Relaxed structures: Fm-3m Pt(111) on P213 PdGa(100)

14 cells of Pt(111) on 4 of PdGa(100), with [1-21] along [010]; the film is strained by +1.4% and +0.4% in the plane and −1.1% along its normal. The learned potential PET-MAD placed the film on the substrate, for up to three pairs of terminations. DFT then relaxed up to 6 Å on each side of the interface, with the rest of the substrate held and the rest of the film rigid, and the same atoms of each slab alone.

The interface (Ga40Pd40Pt84), relaxed in r2SCAN+rVV10:
164
Lattice="4.8894 0 0 0 19.5577 0 0 0 38.4" pbc="T T F"
Ga 1.675 1.848 7.315
Ga 1.675 6.737 7.315
Ga 1.675 11.627 7.315
Ga 1.675 16.516 7.315
Pd 0.782 4.258 7.368
Pd 0.782 9.148 7.368
Pd 0.782 14.037 7.368
Pd 0.782 18.927 7.368
Ga 3.239 4.172 8.005
Ga 3.239 9.061 8.005
Ga 3.239 13.95 8.005
Ga 3.239 18.84 8.005
Pd 4.151 1.752 8.216
Pd 4.151 6.641 8.216
Pd 4.151 11.531 8.216
Pd 4.151 16.42 8.216
Pd 1.731 0.761 9.708
Ga 0.75 3.23 9.699
Pd 1.731 5.651 9.708
Ga 0.75 8.119 9.699
Pd 1.731 10.54 9.708
Ga 0.75 13.009 9.699
Pd 1.731 15.43 9.708
Ga 0.75 17.898 9.699
Ga 4.113 0.781 10.579
Pd 3.151 3.185 10.648
Ga 4.113 5.671 10.579
Pd 3.151 8.074 10.648
Ga 4.113 10.56 10.579
Pd 3.151 12.964 10.648
Ga 4.113 15.45 10.579
Pd 3.151 17.853 10.648
Ga 1.677 1.677 12.126
Pd 0.696 4.193 12.055
Ga 1.677 6.566 12.126
Pd 0.696 9.083 12.055
Ga 1.677 11.456 12.126
Pd 0.696 13.972 12.055
Ga 1.677 16.345 12.126
Pd 0.696 18.862 12.055
Ga 3.172 4.139 13.014
Ga 3.182 9.047 12.985
Pd 4.194 11.552 13.035
Ga 3.191 13.938 12.988
Ga 3.192 18.795 13.025
Pd 4.176 1.754 13.069
Pd 4.192 6.672 13.05
Pd 4.186 16.431 13.063
Pd 1.716 0.687 14.511
Pd 1.693 5.617 14.503
Pd 1.741 10.506 14.504
Pd 1.743 15.39 14.514
Ga 0.695 3.219 14.59
Ga 0.831 12.942 14.56
Ga 0.765 17.851 14.565
Ga 0.783 8.08 14.681
Ga 4.11 5.624 15.331
Ga 4.197 10.505 15.313
Ga 4.124 0.675 15.384
Pd 3.169 8.108 15.428
Pd 3.212 12.95 15.419
Ga 4.161 15.346 15.36
Pd 3.05 3.111 15.482
Pd 3.135 17.771 15.537
Pd 0.751 13.877 16.897
Ga 1.643 1.514 17.049
Pd 0.421 4.141 16.986
Pd 0.699 18.73 16.964
Pd 0.418 9.081 17.115
Ga 1.719 16.288 17.158
Pd 2.545 6.093 17.25
Pd 2.752 10.92 17.296
Pd 4.142 1.655 17.684
Pd 4.185 16.196 17.696
Ga 0.151 6.57 17.832
Ga 2.787 3.783 17.942
Ga 2.774 8.513 17.886
Ga 0.38 11.57 17.857
Ga 3.13 13.526 17.862
Ga 3.195 18.708 17.951
Pt 1.491 1.957 19.587
Pt 1.359 13.214 19.7
Pt 1.438 15.989 19.671
Pt 1.365 4.779 19.765
Pt 1.387 7.589 19.783
Pt 1.439 10.36 19.808
Pt 3.792 11.802 19.831
Pt 1.413 18.748 19.778
Pt 3.787 6.156 19.888
Pt 3.928 9.022 19.932
Pt 3.88 14.622 19.909
Pt 3.898 0.531 20.014
Pt 3.96 3.32 19.982
Pt 3.864 17.378 20.021
Pt 0.655 0.61 22.144
Pt 0.673 3.394 22.137
Pt 3.053 4.781 22.149
Pt 0.605 6.186 22.112
Pt 3.057 7.59 22.148
Pt 3.061 10.396 22.149
Pt 0.606 11.792 22.089
Pt 3.031 13.176 22.117
Pt 0.611 14.567 22.116
Pt 0.645 17.353 22.15
Pt 3.052 1.994 22.157
Pt 0.656 8.985 22.153
Pt 3.02 15.945 22.161
Pt 3.052 18.754 22.213
Pt 2.245 0.608 24.386
Pt 4.696 2.007 24.38
Pt 2.247 3.396 24.393
Pt 4.685 4.8 24.376
Pt 2.233 6.189 24.359
Pt 4.692 7.586 24.381
Pt 2.256 8.983 24.39
Pt 4.695 10.384 24.371
Pt 2.228 11.779 24.361
Pt 4.671 13.16 24.366
Pt 2.226 14.556 24.375
Pt 4.68 15.955 24.378
Pt 2.238 17.352 24.395
Pt 4.698 18.76 24.394
Pt 3.867 0.598 26.592
Pt 1.423 1.995 26.592
Pt 3.867 3.392 26.592
Pt 1.423 4.789 26.592
Pt 3.867 6.186 26.592
Pt 1.423 7.583 26.592
Pt 3.867 8.98 26.592
Pt 1.423 10.377 26.592
Pt 3.867 11.774 26.592
Pt 1.423 13.171 26.592
Pt 3.867 14.568 26.592
Pt 1.423 15.965 26.592
Pt 3.867 17.362 26.592
Pt 1.423 18.759 26.592
Pt 0.605 0.598 28.815
Pt 3.049 1.995 28.815
Pt 0.605 3.392 28.815
Pt 3.049 4.789 28.815
Pt 0.605 6.186 28.815
Pt 3.049 7.583 28.815
Pt 0.605 8.98 28.815
Pt 3.049 10.377 28.815
Pt 0.605 11.774 28.815
Pt 3.049 13.171 28.815
Pt 0.605 14.568 28.815
Pt 3.049 15.965 28.815
Pt 0.605 17.362 28.815
Pt 3.049 18.759 28.815
Pt 2.231 0.601 31.077
Pt 4.675 1.998 31.077
Pt 2.231 3.395 31.077
Pt 4.675 4.792 31.077
Pt 2.231 6.189 31.077
Pt 4.675 7.586 31.077
Pt 2.231 8.983 31.077
Pt 4.675 10.38 31.077
Pt 2.231 11.777 31.077
Pt 4.675 13.174 31.077
Pt 2.231 14.571 31.077
Pt 4.675 15.968 31.077
Pt 2.231 17.365 31.077
Pt 4.675 18.762 31.077

The strained slab of Fm-3m Pt(111) alone (Pt84), relaxed in r2SCAN+rVV10:
84
Lattice="4.8894 0 0 0 19.5577 0 0 0 25.6" pbc="T T F"
Pt 3.864 0.601 7.234
Pt 1.419 1.998 7.234
Pt 3.864 3.396 7.234
Pt 1.419 4.793 7.234
Pt 3.864 6.189 7.234
Pt 1.42 7.587 7.234
Pt 3.864 8.983 7.234
Pt 1.419 10.381 7.234
Pt 3.865 11.778 7.234
Pt 1.419 13.174 7.234
Pt 3.863 14.572 7.234
Pt 1.419 15.969 7.234
Pt 3.864 17.365 7.234
Pt 1.419 18.763 7.234
Pt 0.594 0.595 9.491
Pt 3.038 1.992 9.491
Pt 0.593 3.389 9.491
Pt 3.038 4.786 9.491
Pt 0.593 6.183 9.491
Pt 3.038 7.58 9.491
Pt 0.594 8.977 9.491
Pt 3.038 10.374 9.491
Pt 0.594 11.771 9.491
Pt 3.038 13.168 9.491
Pt 0.593 14.565 9.491
Pt 3.037 15.962 9.491
Pt 0.593 17.359 9.491
Pt 3.038 18.756 9.491
Pt 2.226 0.591 11.705
Pt 4.67 1.988 11.705
Pt 2.225 3.385 11.705
Pt 4.67 4.782 11.705
Pt 2.226 6.179 11.705
Pt 4.671 7.576 11.705
Pt 2.226 8.973 11.705
Pt 4.671 10.37 11.705
Pt 2.226 11.767 11.705
Pt 4.671 13.164 11.705
Pt 2.225 14.561 11.705
Pt 4.67 15.957 11.705
Pt 2.226 17.355 11.705
Pt 4.671 18.752 11.705
Pt 3.854 0.589 13.911
Pt 1.409 1.986 13.911
Pt 3.854 3.383 13.911
Pt 1.409 4.78 13.911
Pt 3.854 6.177 13.911
Pt 1.409 7.574 13.911
Pt 3.854 8.971 13.911
Pt 1.409 10.368 13.911
Pt 3.854 11.765 13.911
Pt 1.409 13.162 13.911
Pt 3.854 14.559 13.911
Pt 1.409 15.956 13.911
Pt 3.854 17.353 13.911
Pt 1.409 18.75 13.911
Pt 0.591 0.59 16.134
Pt 3.036 1.986 16.134
Pt 0.591 3.384 16.134
Pt 3.036 4.78 16.134
Pt 0.591 6.178 16.134
Pt 3.036 7.574 16.134
Pt 0.591 8.971 16.134
Pt 3.036 10.368 16.134
Pt 0.591 11.765 16.134
Pt 3.036 13.162 16.134
Pt 0.591 14.559 16.134
Pt 3.036 15.956 16.134
Pt 0.591 17.353 16.134
Pt 3.036 18.75 16.134
Pt 2.217 0.593 18.396
Pt 4.662 1.99 18.396
Pt 2.217 3.386 18.396
Pt 4.662 4.784 18.396
Pt 2.217 6.18 18.396
Pt 4.662 7.577 18.396
Pt 2.217 8.974 18.396
Pt 4.662 10.371 18.396
Pt 2.217 11.768 18.396
Pt 4.662 13.165 18.396
Pt 2.217 14.562 18.396
Pt 4.662 15.959 18.396
Pt 2.217 17.356 18.396
Pt 4.662 18.753 18.396
